Relaxed structures: R-3m RbLaSe2(10-11) on I-42d CuInSe2(110)

4 cells of RbLaSe2(10-11) on 3 of CuInSe2(110), with [01-1-1] along [1-10]; the film is strained by +2.6% and −2.1% in the plane and +0.1% along its normal. The learned potential PET-MAD placed the film on the substrate, for up to three pairs of terminations. DFT then relaxed up to 6 Å on each side of the interface, with the rest of the substrate held and the rest of the film rigid, and the same atoms of each slab alone.

The interface (33 Cu, 33 In, 20 La, 20 Rb and 106 Se atoms), relaxed in r2SCAN+rVV10:
212
Lattice="4.7131 6.689 0 -16.5965 6.689 0 0 0 56" pbc="T T F"
Se -14.044 7.616 7.554
Se -6.941 7.616 7.554
Se 0.162 7.616 7.554
Se -9.491 4.078 7.721
Se -2.388 4.078 7.721
Se -11.881 10.767 7.721
Cu -4.436 3.074 8.442
In -16.115 6.515 8.425
In -9.012 6.515 8.425
In -1.908 6.515 8.425
Cu -13.929 9.763 8.442
Cu -6.826 9.763 8.442
Cu -13.288 6.815 9.663
Cu -6.184 6.815 9.663
Cu 0.919 6.815 9.663
Se -5.91 4.343 9.766
Se 1.193 4.343 9.766
Se -8.3 11.032 9.766
In -1.187 3.265 9.868
In -10.681 9.954 9.868
In -3.577 9.954 9.868
Se -1.371 0.689 9.998
Se -10.864 7.378 9.998
Se -3.761 7.378 9.998
Se -14.312 7.451 11.767
Se -7.209 7.451 11.767
Se -0.105 7.451 11.767
In -4.744 3.377 11.89
In 2.359 3.377 11.89
Cu -9.502 6.684 11.874
Cu -2.399 6.684 11.874
Cu 4.705 6.684 11.874
In -7.134 10.066 11.89
Se -9.405 4.273 12.024
Se -2.302 4.273 12.024
Se -11.795 10.962 12.024
Se -1.115 0.937 13.815
Se -10.609 7.626 13.815
Se -3.506 7.626 13.815
Cu -8.298 3.344 13.938
Cu -1.195 3.345 13.938
In -13.045 6.689 13.938
In -5.942 6.689 13.938
In 1.161 6.689 13.938
Cu -10.688 10.034 13.938
Se -6.005 4.08 14.062
Se 1.099 4.08 14.062
Se -8.395 10.769 14.062
Se -9.556 4.08 15.86
Se -2.453 4.08 15.86
Se -11.946 10.769 15.86
In 0 0 15.984
Cu -4.747 3.345 15.984
Cu 2.357 3.344 15.984
In -9.493 6.689 15.984
In -2.39 6.689 15.984
Cu -7.137 10.034 15.984
Se -14.16 7.626 16.108
Se -7.057 7.626 16.108
Se 0.046 7.626 16.108
Se -5.862 4.282 17.906
Se 1.241 4.282 17.906
Se -8.252 10.971 17.906
In -8.298 3.344 18.03
In -1.195 3.345 18.03
Cu -13.045 6.689 18.03
Cu -5.942 6.689 18.03
Cu 1.161 6.689 18.03
In -10.688 10.034 18.03
Se -1.258 0.735 18.153
Se -10.751 7.424 18.153
Se -3.648 7.424 18.153
Se -14.303 7.424 19.952
Se -7.2 7.424 19.952
Se -0.096 7.424 19.952
Cu 0 0 20.075
In -4.747 3.345 20.075
In 2.357 3.344 20.075
Cu -9.493 6.689 20.075
Cu -2.39 6.689 20.075
In -7.137 10.034 20.075
Se -9.414 4.282 20.199
Se -2.311 4.282 20.199
Se -11.804 10.971 20.199
Se -1.115 0.937 21.997
Se -10.609 7.626 21.997
Se -3.506 7.626 21.997
Cu -8.298 3.344 22.121
Cu -1.195 3.345 22.121
In -13.045 6.689 22.121
In -5.942 6.689 22.121
In 1.161 6.689 22.121
Cu -10.688 10.034 22.121
Se -6.005 4.08 22.245
Se 1.099 4.08 22.245
Se -8.395 10.769 22.245
Se -9.564 4.085 24.025
Se -12.02 10.764 23.973
Se -2.414 4.08 24.051
In -2.318 6.661 24.09
Cu 2.295 3.313 24.198
Cu -4.707 3.363 24.159
In -16.589 6.69 24.155
Se -7.158 7.63 24.246
In -9.627 6.692 24.258
Se -14.149 7.609 24.329
Se 0.079 7.648 24.282
Cu -7.164 10.074 24.274
In -8.099 3.318 26.071
Se -5.762 4.369 26.081
In -10.744 10.008 26.102
Se -8.364 11.109 26.123
Se -1.348 0.916 26.211
Se 1.311 4.272 26.16
Cu 1.111 6.637 26.238
Cu -6.052 6.786 26.246
Se -3.666 7.409 26.181
In -1.181 3.553 26.309
Cu -13.254 6.927 26.492
Se -10.803 7.407 26.517
In -6.698 9.329 27.023
Cu -15.985 6.829 27.269
Cu -2.08 6.489 27.65
Se -9.504 4.003 28.129
Se -11.604 11.326 28.13
Cu -9.344 6.415 28.243
Se -0.017 7.412 28.175
In -4.982 3.274 28.35
Se -7.085 7.226 28.362
In -13.965 10.289 28.418
Se -2.484 4.338 28.526
Se -14.268 7.682 28.549
Rb -1.47 1.221 29.613
Rb -9.248 9.489 29.761
Se 1.486 5.184 30.212
Se -6.224 2.883 30.582
Se -9.419 6.154 30.697
Se -12.261 9.29 30.984
La -1.259 6.356 31.097
La -4.365 9.907 31.314
La -12.137 6.47 31.535
La 1.619 2.786 31.81
Se -3.981 6.995 32.199
Se -1.27 3.504 32.393
Se -7.176 10.22 32.369
Se -14.991 6.652 32.558
Rb -7.393 6.932 33.138
Rb -4.593 3.742 33.258
Rb 2.985 6.852 33.302
Rb -10.577 10.217 33.528
Se -0.435 7.052 33.973
Se -8.156 3.754 34.14
Se -11.156 7.037 34.283
Se 2.484 3.726 34.403
La -3.251 7.598 35.089
La -0.376 4.242 35.199
La -6.257 10.902 35.189
La -13.964 7.517 35.284
Se -0.183 1.376 36.208
Se -3.154 4.721 36.208
Se -6.125 8.065 36.208
Se -9.095 11.41 36.208
Rb -3.64 1.5 37.1
Rb -6.611 4.845 37.1
Rb -9.581 8.189 37.1
Rb -12.552 11.534 37.1
Se -10.068 4.971 37.995
Se 0.587 4.971 37.995
Se -13.038 8.316 37.995
Se -2.384 8.316 37.995
La 0.704 2.143 39.002
La -12.922 5.488 39.002
La -2.267 5.488 39.002
La -5.238 8.832 39.002
Se -2.147 2.66 40.009
Se -5.118 6.005 40.009
Se -8.089 9.35 40.009
Se -11.06 12.694 40.009
Rb -5.604 2.785 40.901
Rb -8.575 6.129 40.901
Rb 2.08 6.129 40.901
Rb -11.546 9.474 40.901
Se 1.593 2.911 41.796
Se -12.032 6.256 41.796
Se -1.377 6.256 41.796
Se -4.348 9.6 41.796
La -1.26 3.428 42.803
La -14.886 6.772 42.803
La -4.231 6.772 42.803
La -7.202 10.117 42.803
Se -1.179 0.539 43.727
Se -4.132 3.875 43.735
Se -7.12 7.228 43.727
Se -10.074 10.564 43.735
Rb -7.592 3.953 44.747
Rb -13.534 10.643 44.747
Rb -10.622 7.373 44.812
Rb 0.032 7.373 44.812
Se -0.403 4.139 45.629
Se -14.052 7.412 45.591
Se -3.397 7.412 45.591
Se -6.345 10.828 45.629
La -0.346 1.197 46.427
La -6.288 7.886 46.427
La -3.414 4.518 46.48
La -9.356 11.207 46.48
Se -6.031 5.216 47.541
Se -11.972 11.905 47.541
Se -2.927 1.876 47.602
Se -8.868 8.565 47.602
Rb -9.244 5.382 48.474
Rb 1.411 5.382 48.474

The strained slab of R-3m RbLaSe2(10-11) alone (20 La, 20 Rb and 40 Se atoms), relaxed in r2SCAN+rVV10:
80
Lattice="4.7131 6.689 0 -16.5965 6.689 0 0 0 32" pbc="T T F"
Rb -3 2.256 6.51
Rb -8.944 8.944 6.507
Se -9.298 5.774 7.398
Se 1.36 5.775 7.4
Se -12.148 9.11 7.454
Se -1.492 9.112 7.456
La 1.823 3.11 8.514
La -4.12 9.799 8.514
La -11.889 6.431 8.574
La -1.233 6.432 8.574
Se -1.186 3.48 9.338
Se -7.128 10.168 9.338
Se -14.781 6.904 9.408
Se -4.125 6.904 9.407
Rb -4.644 3.671 10.248
Rb -7.534 6.933 10.166
Rb 3.117 6.936 10.171
Rb -10.584 10.358 10.246
Se -8.101 3.758 11.265
Se 2.554 3.758 11.265
Se -11.05 7.085 11.283
Se -0.395 7.086 11.283
La -0.324 4.197 12.202
La -13.939 7.56 12.211
La -3.284 7.56 12.211
La -6.266 10.886 12.202
Se -0.165 1.369 13.204
Se -3.136 4.713 13.204
Se -6.107 8.058 13.204
Se -9.078 11.402 13.204
Rb -3.622 1.493 14.096
Rb -6.593 4.837 14.096
Rb -9.563 8.182 14.096
Rb -12.534 11.526 14.096
Se -10.05 4.964 14.991
Se 0.605 4.964 14.991
Se -13.021 8.309 14.991
Se -2.366 8.309 14.991
La 0.722 2.136 15.997
La -12.904 5.48 15.997
La -2.249 5.48 15.997
La -5.22 8.825 15.997
Se -2.13 2.653 17.004
Se -5.101 5.998 17.004
Se -8.071 9.342 17.004
Se -11.042 12.687 17.004
Rb -5.586 2.777 17.896
Rb -8.557 6.122 17.896
Rb 2.098 6.122 17.896
Rb -11.528 9.466 17.896
Se 1.611 2.904 18.791
Se -12.014 6.249 18.791
Se -1.359 6.249 18.791
Se -4.33 9.593 18.791
La -1.243 3.42 19.798
La -14.868 6.765 19.798
La -4.213 6.765 19.798
La -7.184 10.109 19.798
Se -1.161 0.532 20.722
Se -4.114 3.868 20.731
Se -7.102 7.221 20.722
Se -10.056 10.557 20.731
Rb -7.574 3.946 21.742
Rb -13.516 10.635 21.742
Rb -10.604 7.365 21.807
Rb 0.05 7.365 21.807
Se -0.385 4.131 22.624
Se -14.034 7.405 22.586
Se -3.38 7.405 22.586
Se -6.327 10.82 22.624
La -0.329 1.19 23.422
La -6.27 7.879 23.422
La -3.396 4.511 23.475
La -9.338 11.2 23.475
Se -6.013 5.209 24.536
Se -11.955 11.898 24.536
Se -2.909 1.868 24.598
Se -8.85 8.557 24.598
Rb -9.226 5.375 25.469
Rb 1.429 5.375 25.469
